Relaxed crystal structures

Sr3LaO4 (Pm-3m), relaxed in r2SCAN:
{"group": "Pm-3m", "cell": {"a": 5.144}, "sites": [["La", "1a", 0, 0, 0], ["Sr", "3c", 0, 0.5, 0.5], ["O", "1b", 0.5, 0.5, 0.5], ["O", "3d", 0.5, 0, 0]]}

Sr3LaO4 (Pm-3m), relaxed in PBEsol:
{"group": "Pm-3m", "cell": {"a": 5.1}, "sites": [["La", "1a", 0, 0, 0], ["Sr", "3c", 0, 0.5, 0.5], ["O", "1b", 0.5, 0.5, 0.5], ["O", "3d", 0.5, 0, 0]]}

Sr3YO4 (Pm-3m), relaxed in r2SCAN:
{"group": "Pm-3m", "cell": {"a": 5.048}, "sites": [["Y", "1a", 0, 0, 0], ["Sr", "3c", 0, 0.5, 0.5], ["O", "1b", 0.5, 0.5, 0.5], ["O", "3d", 0.5, 0, 0]]}

Sr3LaO4 (I4/mmm), relaxed in r2SCAN:
{"group": "I4/mmm", "cell": {"a": 5.15, "c": 10.29}, "sites": [["La", "2a", 0, 0, 0], ["Sr", "2b", 0, 0, 0.5], ["Sr", "4d", 0, 0.5, 0.25], ["O", "4c", 0, 0.5, 0], ["O", "4e", 0, 0, 0.2427]]}

Sr2LaO3 (Immm), relaxed in r2SCAN:
{"group": "Immm", "cell": {"a": 3.64, "b": 10.948, "c": 5.135}, "sites": [["La", "2a", 0, 0, 0], ["Sr", "4g", 0, 0.3321, 0], ["O", "2c", 0.5, 0.5, 0], ["O", "4h", 0, 0.3383, 0.5]]}

Sr12Nd4O15 (Im-3m), relaxed in r2SCAN:
{"group": "Im-3m", "cell": {"a": 10.264}, "sites": [["Nd", "8c", 0.25, 0.25, 0.25], ["Sr", "12e", 0.2568, 0, 0], ["Sr", "12d", 0.25, 0, 0.5], ["O", "6b", 0, 0.5, 0.5], ["O", "24h", 0, 0.251, 0.251]]}

Sr21Nd6O26 (I4/mmm), relaxed in r2SCAN:
{"group": "I4/mmm", "cell": {"a": 10.88, "c": 15.443}, "sites": [["Nd", "4e", 0, 0, 0.1727], ["Nd", "8j", 0.1666, 0.5, 0], ["Sr", "8h", 0.1705, 0.1705, 0], ["Sr", "16n", 0, 0.3332, 0.1668], ["Sr", "16m", 0.3325, 0.3325, 0.1655], ["Sr", "2b", 0, 0, 0.5], ["O", "8i", 0.3431, 0, 0], ["O", "16m", 0.1602, 0.1602, 0.1679], ["O", "8h", 0.3335, 0.3335, 0], ["O", "4e", 0, 0, 0.3289], ["O", "16n", 0, 0.3336, 0.3388]]}

Sr21La6O26 (I4/mmm), relaxed in r2SCAN:
{"group": "I4/mmm", "cell": {"a": 10.95, "c": 15.527}, "sites": [["La", "4e", 0, 0, 0.1736], ["La", "8j", 0.1671, 0.5, 0], ["Sr", "8h", 0.17, 0.17, 0], ["Sr", "16n", 0, 0.3333, 0.1674], ["Sr", "16m", 0.3322, 0.3322, 0.1658], ["Sr", "2b", 0, 0, 0.5], ["O", "8i", 0.3399, 0, 0], ["O", "16m", 0.1619, 0.1619, 0.168], ["O", "8h", 0.3334, 0.3334, 0], ["O", "4e", 0, 0, 0.3306], ["O", "16n", 0, 0.3335, 0.3371]]}

BaSr8La3O12 (P4/mmm), relaxed in r2SCAN:
{"group": "P4/mmm", "cell": {"a": 5.179, "c": 15.535}, "sites": [["La", "1a", 0, 0, 0], ["La", "2g", 0, 0, 0.3335], ["Ba", "1c", 0.5, 0.5, 0], ["Sr", "2h", 0.5, 0.5, 0.3352], ["Sr", "4i", 0, 0.5, 0.1683], ["Sr", "2e", 0, 0.5, 0.5], ["O", "2f", 0, 0.5, 0], ["O", "4i", 0, 0.5, 0.3348], ["O", "2g", 0, 0, 0.1694], ["O", "1b", 0, 0, 0.5], ["O", "2h", 0.5, 0.5, 0.1756], ["O", "1d", 0.5, 0.5, 0.5]]}

Sr20La7O26 (Fm-3m), relaxed in r2SCAN:
{"group": "Fm-3m", "cell": {"a": 15.498}, "sites": [["La", "24e", 0.1618, 0, 0], ["Sr", "32f", 0.1671, 0.1671, 0.1671], ["Sr", "48i", 0.5, 0.1673, 0.1673], ["La", "4b", 0.5, 0.5, 0.5], ["O", "48h", 0, 0.1675, 0.1675], ["O", "24e", 0.3393, 0, 0], ["O", "32f", 0.3336, 0.3336, 0.3336]]}

Sr21La6O26 (R3m), relaxed in r2SCAN:
{"group": "R3m", "cell": {"a": 10.954, "c": 26.918}, "sites": [["La", "9b", 0.1084, 0.8916, 0.0567], ["La", "9b", 0.2208, 0.7792, 0.2787], ["Sr", "9b", 0.8876, 0.1124, 0.9429], ["Sr", "3a", 0, 0, 0.1675], ["Sr", "3a", 0, 0, 0.8332], ["Sr", "3a", 0, 0, 0.4989], ["Sr", "9b", 0.7788, 0.2212, 0.0561], ["Sr", "9b", 0.2221, 0.7779, 0.9449], ["Sr", "9b", 0.7774, 0.2226, 0.723], ["Sr", "18c", 0.3343, 0.333, 0.1664], ["O", "9b", 0.8889, 0.1111, 0.1133], ["O", "9b", 0.1119, 0.8881, 0.8885], ["O", "18c", 0.6607, 0.0009, -0.0014], ["O", "9b", 0.2211, 0.7789, 0.1117], ["O", "9b", 0.7738, 0.2262, 0.8913], ["O", "3a", 0, 0, 0.3337], ["O", "3a", 0, 0, 0.6641], ["O", "9b", 0.5553, 0.4447, 0.1116], ["O", "9b", 0.4482, 0.5518, 0.8911]]}

Sr21La6O26 (Fm-3m), relaxed in r2SCAN:
{"group": "Fm-3m", "cell": {"a": 15.471}, "sites": [["La", "24e", 0.1625, 0, 0], ["Sr", "32f", 0.1672, 0.1672, 0.1672], ["Sr", "48i", 0.5, 0.1666, 0.1666], ["Sr", "4b", 0.5, 0.5, 0.5], ["O", "48h", 0, 0.1663, 0.1663], ["O", "24e", 0.3323, 0, 0], ["O", "32f", 0.3334, 0.3334, 0.3334]]}

Sr21La6O26 (Immm), relaxed in r2SCAN:
{"group": "Immm", "cell": {"a": 10.984, "b": 10.962, "c": 15.449}, "sites": [["La", "8n", 0.1704, 0.1729, 0], ["La", "4f", 0.1629, 0.5, 0], ["Sr", "4h", 0, 0.3335, 0.5], ["Sr", "4i", 0, 0, 0.1694], ["Sr", "8l", 0, 0.3344, 0.1667], ["Sr", "8m", 0.3352, 0, 0.1678], ["Sr", "16o", 0.3344, 0.3338, 0.1679], ["Sr", "2c", 0.5, 0.5, 0], ["O", "4e", 0.33, 0, 0], ["O", "4g", 0, 0.3324, 0], ["O", "16o", 0.1684, 0.1669, 0.1627], ["O", "8n", 0.3319, 0.3332, 0], ["O", "4i", 0, 0, 0.3328], ["O", "8l", 0, 0.3329, 0.3337], ["O", "8m", 0.3316, 0, 0.3346]]}

Sr21La6O26 (Imm2), relaxed in r2SCAN:
{"group": "Imm2", "cell": {"a": 10.958, "b": 10.976, "c": 15.509}, "sites": [["La", "8e", 0.1655, 0.164, 0.001], ["La", "4c", 0.328, 0, 0.1658], ["Sr", "4c", 0.3331, 0, 0.834], ["Sr", "4c", 0.3336, 0, 0.5008], ["Sr", "4d", 0, 0.3322, 0.4991], ["Sr", "2a", 0, 0, 0.1691], ["Sr", "2a", 0, 0, 0.8321], ["Sr", "2a", 0, 0, 0.5008], ["Sr", "4d", 0, 0.3328, 0.1677], ["Sr", "4d", 0, 0.3322, 0.8344], ["Sr", "8e", 0.3332, 0.3354, 0.1678], ["Sr", "8e", 0.3345, 0.3327, 0.8352], ["O", "4c", 0.3387, 0, 0.0019], ["O", "4d", 0, 0.3352, -0.0003], ["O", "8e", 0.1745, 0.1675, 0.1704], ["O", "8e", 0.1681, 0.1697, 0.8346], ["O", "8e", 0.332, 0.3333, 0.0014], ["O", "2a", 0, 0, 0.3361], ["O", "2a", 0, 0, 0.6663], ["O", "4d", 0, 0.3331, 0.3335], ["O", "4d", 0, 0.3424, 0.6667], ["O", "4c", 0.3326, 0, 0.3282], ["O", "4c", 0.3327, 0, 0.6667]]}

Sr21La6O26 (P1), relaxed in r2SCAN:
{"group": "P1", "cell": {"a": 10.96, "b": 10.965, "c": 10.964, "alpha": 60.1, "beta": 60.1, "gamma": 60.08}, "sites": [["Sr", "1a", 0, 0, 0], ["Sr", "1a", -0.0002, 0.0009, 0.6652], ["Sr", "1a", 0.0009, 0.6671, -0.0002], ["Sr", "1a", 0.0012, 0.9999, 0.3326], ["Sr", "1a", 0.0016, 0.6674, 0.6642], ["Sr", "1a", 0.0034, 0.3288, 0.3293], ["Sr", "1a", 0.0039, 0.3307, 0.6702], ["Sr", "1a", 0.0055, 0.6721, 0.328], ["Sr", "1a", 0.3338, 0.3353, 0.3324], ["Sr", "1a", 0.3336, 0.6665, 0.0008], ["Sr", "1a", 0.3333, 0.6671, 0.3328], ["Sr", "1a", 0.334, 0.999, 0.3324], ["Sr", "1a", 0.3351, 0.6668, 0.6639], ["Sr", "1a", 0.3356, 0.3326, 0.6646], ["Sr", "1a", 0.6634, 0.6702, 0.3293], ["Sr", "1a", 0.6659, 0.329, 0.6665], ["Sr", "1a", 0.666, 0.6701, 0.6686], ["Sr", "1a", 0.6672, 0.3336, 0.3331], ["Sr", "1a", 0.6687, 0.3334, 0.9983], ["Sr", "1a", 0.6691, 0.9997, 0.3314], ["Sr", "1a", 0.9999, 0.3329, 0.9992], ["La", "1a", 0.3355, 0.3296, 0.9986], ["La", "1a", 0.3374, 0.0007, 0.669], ["La", "1a", 0.3459, 0.9979, 0.9924], ["La", "1a", 0.6606, 0.9986, 0.677], ["La", "1a", 0.6632, 0.6761, 0.9954], ["La", "1a", 0.6631, 0.9983, 0.9935], ["O", "1a", 0.1666, 0.5006, 0.4979], ["O", "1a", 0.1666, 0.1657, 0.8301], ["O", "1a", 0.1677, 0.8334, 0.4995], ["O", "1a", 0.1672, 0.8338, 0.1652], ["O", "1a", 0.1683, 0.1718, 0.164], ["O", "1a", 0.1725, 0.4933, 0.1616], ["O", "1a", 0.1727, 0.4957, 0.8375], ["O", "1a", 0.174, 0.1627, 0.5042], ["O", "1a", 0.1733, 0.8381, 0.8274], ["O", "1a", 0.493, 0.4939, 0.8396], ["O", "1a", 0.4942, 0.8402, 0.5049], ["O", "1a", 0.4982, 0.1659, 0.4972], ["O", "1a", 0.4982, 0.1705, 0.1609], ["O", "1a", 0.4986, 0.1775, 0.8288], ["O", "1a", 0.4991, 0.8249, 0.8328], ["O", "1a", 0.4993, 0.5019, 0.498], ["O", "1a", 0.501, 0.8292, 0.1711], ["O", "1a", 0.504, 0.5024, 0.1628], ["O", "1a", 0.8316, 0.1631, 0.8367], ["O", "1a", 0.8317, 0.503, 0.8368], ["O", "1a", 0.8318, 0.504, 0.1613], ["O", "1a", 0.8317, 0.8368, 0.1612], ["O", "1a", 0.8345, 0.1667, 0.1655], ["O", "1a", 0.8344, 0.8347, 0.499], ["O", "1a", 0.8353, 0.1658, 0.4972], ["O", "1a", 0.8406, 0.8287, 0.8333]]}
